Relaxed structures: R3m InGaZnO4(11-20) on R-3c Al2O3(01-12)

2 cells of InGaZnO4(11-20) on 4 of Al2O3(01-12), with [2-201] along [2-1-10]; the film is strained by +1.2% and −2.3% in the plane and +0.9% along its normal. The learned potential PET-MAD placed the film on the substrate, for up to three pairs of terminations. DFT then relaxed up to 6 Å on each side of the interface, with the rest of the substrate held and the rest of the film rigid, and the same atoms of each slab alone.

The strained slab of R3m InGaZnO4(11-20) alone (22 Ga, 22 In, 88 O and 22 Zn atoms), relaxed in r2SCAN+rVV10:
154
Lattice="-9.4981 0 0 -4.7491 -10.229 0 0 0 30.24" pbc="T T F"
O -4.999 -8.053 6.693
O -8.368 -6.63 6.727
O -2.625 -2.939 6.693
O -5.994 -1.515 6.727
O -7.295 -9.34 6.832
O -11.716 -7.011 6.785
O -4.921 -4.225 6.832
O -9.341 -1.897 6.785
In -5.126 -10.132 6.938
In -2.752 -5.017 6.938
Ga -6.79 -7.552 6.956
Ga -4.415 -2.438 6.956
Zn -9.958 -7.61 7.052
Zn -7.584 -2.495 7.052
O -12.892 -9.866 8.355
O -9.729 -9.047 8.35
In -13.061 -7.739 8.373
Zn -8.637 -5.454 8.369
O -10.518 -4.752 8.355
O -7.354 -3.932 8.35
In -10.686 -2.625 8.373
Zn -6.262 -0.339 8.369
Ga -7.963 -9.951 8.452
O -6.39 -6.53 8.523
Ga -5.589 -4.837 8.452
O -4.015 -1.415 8.523
O -3.807 -5.652 8.678
O -1.433 -0.538 8.677
O -7.639 -9.052 10.123
O -4.941 -8.193 10.104
Zn -9.826 -8.043 10.131
O -11.675 -7.389 10.11
Ga -6.734 -7.393 10.145
O -8.556 -6.511 10.084
In -11.806 -5.231 10.139
O -5.265 -3.937 10.123
O -2.567 -3.079 10.104
Zn -7.452 -2.929 10.131
O -9.301 -2.275 10.11
Ga -4.36 -2.278 10.145
O -6.181 -1.396 10.084
In -9.432 -0.116 10.139
O -12.881 -9.913 11.781
Ga -7.921 -9.938 11.782
O -9.718 -9.123 11.782
In -13.064 -7.763 11.782
O -6.357 -6.539 11.782
O -3.749 -5.598 11.782
Zn -8.658 -5.489 11.782
O -10.506 -4.798 11.781
Ga -5.546 -4.823 11.782
O -7.344 -4.009 11.782
In -10.69 -2.648 11.782
O -3.983 -1.425 11.782
O -1.375 -0.483 11.782
Zn -6.284 -0.375 11.782
O -7.545 -9.096 13.451
O -4.936 -8.155 13.451
Zn -9.846 -8.047 13.452
O -11.694 -7.356 13.451
Ga -6.733 -7.381 13.451
O -8.531 -6.566 13.452
In -11.877 -5.206 13.451
O -5.17 -3.982 13.451
O -2.562 -3.04 13.451
Zn -7.471 -2.932 13.452
Ga -4.359 -2.266 13.451
O -9.319 -2.241 13.451
O -6.157 -1.452 13.452
In -9.502 -0.091 13.451
O -12.881 -9.913 15.12
Ga -7.921 -9.938 15.12
O -9.718 -9.123 15.121
In -13.064 -7.763 15.12
O -6.357 -6.539 15.12
O -3.749 -5.598 15.121
Zn -8.658 -5.489 15.121
O -10.506 -4.798 15.12
Ga -5.546 -4.823 15.12
O -7.344 -4.009 15.121
In -10.69 -2.648 15.12
O -3.983 -1.425 15.12
O -1.375 -0.483 15.121
Zn -6.284 -0.375 15.121
O -7.545 -9.096 16.789
O -4.936 -8.155 16.79
Zn -9.846 -8.047 16.79
O -11.694 -7.356 16.789
Ga -6.733 -7.381 16.789
O -8.531 -6.566 16.79
In -11.877 -5.206 16.789
O -5.17 -3.982 16.789
O -2.562 -3.04 16.79
Zn -7.471 -2.932 16.79
Ga -4.359 -2.266 16.789
O -9.319 -2.241 16.789
O -6.157 -1.452 16.79
In -9.502 -0.091 16.789
O -12.881 -9.913 18.458
Ga -7.921 -9.938 18.458
O -9.718 -9.123 18.459
In -13.064 -7.763 18.458
O -6.357 -6.539 18.458
O -3.749 -5.598 18.459
Zn -8.658 -5.489 18.459
O -10.506 -4.798 18.458
Ga -5.546 -4.823 18.458
O -7.344 -4.009 18.459
In -10.69 -2.648 18.458
O -3.983 -1.425 18.458
O -1.375 -0.483 18.459
Zn -6.284 -0.375 18.459
O -7.638 -9.053 20.118
O -4.941 -8.196 20.135
Zn -9.818 -8.045 20.109
O -11.67 -7.388 20.128
Ga -6.734 -7.393 20.094
In -11.809 -5.231 20.103
O -5.263 -3.938 20.118
O -2.567 -3.081 20.135
Zn -7.443 -2.931 20.109
O -9.295 -2.274 20.128
Ga -4.359 -2.278 20.094
In -9.434 -0.116 20.103
O -8.556 -6.506 20.158
O -6.181 -1.391 20.158
O -3.81 -5.657 21.562
O -1.435 -0.543 21.562
O -6.392 -6.53 21.718
O -4.017 -1.416 21.718
Ga -7.963 -9.951 21.791
Ga -5.588 -4.837 21.791
O -12.887 -9.862 21.88
O -9.725 -9.042 21.894
In -13.06 -7.738 21.871
Zn -8.627 -5.454 21.873
O -10.513 -4.748 21.88
O -7.35 -3.927 21.894
In -10.685 -2.623 21.871
Zn -6.252 -0.339 21.873
Zn -9.955 -7.606 23.192
Zn -7.581 -2.491 23.192
In -5.126 -10.129 23.308
Ga -6.792 -7.553 23.287
In -2.751 -5.014 23.308
Ga -4.417 -2.439 23.287
O -7.292 -9.349 23.417
O -4.917 -4.234 23.417
O -11.714 -7.01 23.455
O -8.367 -6.626 23.518
O -9.339 -1.895 23.455
O -5.992 -1.512 23.518
O -4.999 -8.055 23.556
O -2.624 -2.94 23.556
